Relaxed surfaces of Tm3O4F (R-3m)

Miller indices refer to the conventional cell with roughly a = 3.6 Å, c = 52.6 Å. A slab's termination, or an adsorbate's site, needn't be the most stable one. Unless it was free, the lattice is the bulk crystal's, which may come from another functional.

A (0001) slab (2 F, 8 O and 6 Tm atoms), relaxed in PBEsol:
16
Lattice="3.615 0 0 -1.8075 3.1307 0 0 0 31.4539" pbc="T T F"
F 0 0 7.631
Tm 1.807 1.044 8.73
O 0 2.087 9.312
O 1.807 1.044 10.952
Tm 0 2.087 11.53
O 0 0 12.926
Tm 1.807 1.044 14.324
O 0 2.087 14.897
O 1.807 1.044 16.557
Tm 0 2.087 17.13
O 0 0 18.528
Tm 1.807 1.044 19.924
O 0 2.087 20.502
O 1.807 1.044 22.141
Tm 0 2.087 22.724
F 0 0 23.823
